Relaxed surfaces of MgScAlO4 (C2/m)

Miller indices refer to the conventional cell with roughly a = 16.8 Å, b = 3.2 Å, c = 5.6 Å, beta = 96.4°. A slab's termination, or an adsorbate's site, needn't be the most stable one. Unless it was free, the lattice is the bulk crystal's, which may come from another functional.

A (010) slab (14 Al, 14 Mg, 56 O and 14 Sc atoms), relaxed in r2SCAN+rVV10:
98
Lattice="5.6372 0 0 -1.6692 16.3906 0 0 0 24.5856" pbc="T T F"
O 1.04 0.635 7.374
O 5.014 2.908 7.448
O -1.046 13.482 7.448
O 2.928 15.756 7.374
O 2.833 5.058 7.45
Mg 2.843 7.045 7.492
O 0.918 7.256 7.494
O 3.05 9.135 7.494
Mg 1.125 9.346 7.492
O 1.135 11.332 7.45
Al 4.975 1.148 7.637
Sc 1.009 4.258 7.617
Sc 2.959 12.133 7.617
Al -1.007 15.242 7.637
Sc 3.792 4.019 8.941
Sc 0.176 12.372 8.941
Mg 1.948 1.184 9.01
O 1.872 3.144 9.015
Al 0.067 7.093 9.04
Al 3.901 9.297 9.04
O 2.096 13.246 9.015
Mg 2.02 15.206 9.01
O 3.908 1.086 9.129
O 0.009 5.185 9.058
O 3.938 7.298 9.087
O 0.03 9.093 9.087
O 3.958 11.206 9.058
O 0.06 15.305 9.129
O 2.931 4.998 10.643
O 1.037 11.393 10.643
O 0.906 0.853 10.652
Al 4.785 1.188 10.71
O 4.837 3.024 10.7
Sc 1.01 4.172 10.712
Mg 2.909 6.957 10.673
O 0.93 7.177 10.682
O 3.038 9.214 10.682
Mg 1.059 9.433 10.673
Sc 2.957 12.218 10.712
O -0.869 13.367 10.7
Al -0.817 15.203 10.71
O 3.062 15.538 10.652
O 3.886 1.008 12.293
Mg 1.9 1.202 12.293
O 1.891 3.151 12.293
Sc 3.812 4.038 12.293
O 0.025 5.199 12.293
Al 0.053 7.063 12.293
O 3.916 7.331 12.293
O 0.052 9.06 12.293
Al 3.915 9.328 12.293
O 3.943 11.192 12.293
Sc 0.156 12.353 12.293
O 2.077 13.24 12.293
Mg 2.068 15.189 12.293
O 0.082 15.383 12.293
O 0.906 0.853 13.933
Al 4.785 1.188 13.876
O 4.837 3.024 13.885
Sc 1.01 4.172 13.874
O 2.931 4.998 13.942
Mg 2.909 6.957 13.912
O 0.93 7.177 13.903
O 3.038 9.214 13.903
Mg 1.059 9.433 13.912
O 1.037 11.393 13.942
Sc 2.957 12.218 13.874
O -0.869 13.367 13.885
Al -0.817 15.203 13.876
O 3.062 15.538 13.933
O 3.908 1.086 15.456
O 0.009 5.185 15.527
Al 0.067 7.093 15.545
O 3.938 7.298 15.498
O 0.03 9.093 15.498
Al 3.901 9.297 15.545
O 3.958 11.206 15.527
O 0.06 15.305 15.456
Mg 1.948 1.184 15.575
O 1.872 3.144 15.57
Sc 3.792 4.019 15.645
Sc 0.176 12.372 15.645
O 2.096 13.246 15.57
Mg 2.02 15.206 15.575
Al 4.975 1.148 16.948
Al -1.007 15.242 16.948
Sc 1.009 4.258 16.968
Sc 2.959 12.133 16.968
O 5.014 2.908 17.137
O 2.833 5.058 17.135
Mg 2.843 7.045 17.094
O 0.918 7.256 17.091
O 3.05 9.135 17.091
Mg 1.125 9.346 17.094
O 1.135 11.332 17.135
O -1.046 13.482 17.137
O 1.04 0.635 17.211
O 2.928 15.756 17.211

A (010) slab (22 Al, 22 Mg, 88 O and 22 Sc atoms), relaxed in r2SCAN+rVV10 with the first 42 atoms held:
154
Lattice="5.6372 0 0 -1.6692 16.3906 0 0 0 31.0426" pbc="T T F"
O 0.89 0.844 13.907
Al 4.759 1.15 13.907
O 4.808 2.999 13.907
Sc 1.006 4.182 13.907
O 2.928 5.032 13.907
Mg 2.91 6.98 13.907
O 0.931 7.176 13.907
O 3.037 9.215 13.907
Mg 1.058 9.41 13.907
O 1.04 11.359 13.907
Sc 2.962 12.209 13.907
O -0.84 13.392 13.907
Al -0.791 15.24 13.907
O 3.078 15.547 13.907
O 3.872 1.019 15.521
Mg 1.892 1.215 15.521
O 1.875 3.164 15.521
Sc 3.797 4.014 15.521
O -0.005 5.197 15.521
Al 0.044 7.045 15.521
O 3.913 7.352 15.521
O 0.055 9.039 15.521
Al 3.924 9.346 15.521
O 3.973 11.194 15.521
Sc 0.171 12.377 15.521
O 2.093 13.227 15.521
Mg 2.075 15.175 15.521
O 0.096 15.371 15.521
O 0.89 0.844 17.136
Al 4.759 1.15 17.136
O 4.808 2.999 17.136
Sc 1.006 4.182 17.136
O 2.928 5.032 17.136
Mg 2.91 6.98 17.136
O 0.931 7.176 17.136
O 3.037 9.215 17.136
Mg 1.058 9.41 17.136
O 1.04 11.359 17.136
Sc 2.962 12.209 17.136
O -0.84 13.392 17.136
Al -0.791 15.24 17.136
O 3.078 15.547 17.136
O 1.039 0.635 7.377
O 5.011 2.907 7.447
O 2.83 5.057 7.448
O 1.138 11.333 7.448
O -1.043 13.484 7.447
O 2.929 15.755 7.377
Mg 2.842 7.044 7.49
O 0.917 7.257 7.491
O 3.051 9.134 7.491
Mg 1.126 9.346 7.49
Al 4.974 1.147 7.64
Sc 1.007 4.255 7.618
Sc 2.961 12.136 7.618
Al -1.006 15.244 7.64
Sc 3.789 4.014 8.933
Sc 0.179 12.377 8.933
Mg 1.947 1.184 9.012
O 1.869 3.144 9.016
Al 0.065 7.092 9.036
Al 3.903 9.298 9.036
O 2.099 13.246 9.016
Mg 2.021 15.206 9.012
O 3.907 1.086 9.132
O 0.004 5.185 9.054
O 3.937 7.301 9.086
O 0.031 9.09 9.086
O 3.964 11.206 9.054
O 0.061 15.304 9.132
O 2.93 4.997 10.638
O 1.038 11.394 10.638
O 0.904 0.849 10.652
Al 4.781 1.182 10.718
O 4.836 3.021 10.699
Sc 1.004 4.178 10.719
Mg 2.909 6.954 10.671
O 0.931 7.17 10.679
O 3.037 9.221 10.679
Mg 1.059 9.436 10.671
Sc 2.964 12.213 10.719
O -0.869 13.37 10.699
Al -0.813 15.209 10.718
O 3.064 15.542 10.652
O 3.876 1.013 12.3
Mg 1.895 1.21 12.285
O 1.881 3.158 12.292
Sc 3.803 4.026 12.27
O 0.007 5.199 12.292
Al 0.049 7.056 12.284
O 3.913 7.344 12.289
O 0.054 9.047 12.289
Al 3.919 9.335 12.284
O 3.961 11.192 12.292
Sc 0.165 12.364 12.27
O 2.087 13.233 12.292
Mg 2.073 15.181 12.285
O 0.092 15.378 12.3
O 3.876 1.013 18.743
O 0.092 15.378 18.743
Mg 1.895 1.21 18.758
O 1.881 3.158 18.75
Sc 3.803 4.026 18.773
O 0.007 5.199 18.751
Al 0.049 7.056 18.758
O 3.913 7.344 18.753
O 0.054 9.047 18.753
Al 3.919 9.335 18.758
O 3.961 11.192 18.751
Sc 0.165 12.364 18.773
O 2.087 13.233 18.75
Mg 2.073 15.181 18.758
Al 4.781 1.182 20.325
O 4.836 3.021 20.344
Sc 1.004 4.178 20.324
Sc 2.964 12.213 20.324
O -0.869 13.37 20.344
Al -0.813 15.209 20.325
O 0.904 0.849 20.391
O 2.93 4.997 20.405
Mg 2.909 6.954 20.372
O 0.931 7.17 20.364
O 3.037 9.221 20.364
Mg 1.059 9.436 20.372
O 1.038 11.394 20.405
O 3.064 15.542 20.391
O 3.907 1.086 21.91
O 0.061 15.304 21.91
Mg 1.947 1.184 22.031
O 1.869 3.144 22.026
O 0.004 5.185 21.989
Al 0.065 7.092 22.007
O 3.937 7.301 21.956
O 0.031 9.09 21.956
Al 3.903 9.298 22.007
O 3.964 11.206 21.989
O 2.099 13.246 22.026
Mg 2.021 15.206 22.031
Sc 3.789 4.014 22.109
Sc 0.179 12.377 22.109
Al 4.974 1.147 23.402
Sc 1.007 4.255 23.425
Sc 2.961 12.136 23.425
Al -1.006 15.244 23.402
O 5.011 2.907 23.596
O 2.83 5.057 23.594
Mg 2.842 7.044 23.553
O 0.917 7.257 23.551
O 3.051 9.134 23.551
Mg 1.126 9.346 23.553
O 1.138 11.333 23.594
O -1.043 13.484 23.596
O 1.039 0.635 23.666
O 2.929 15.755 23.666
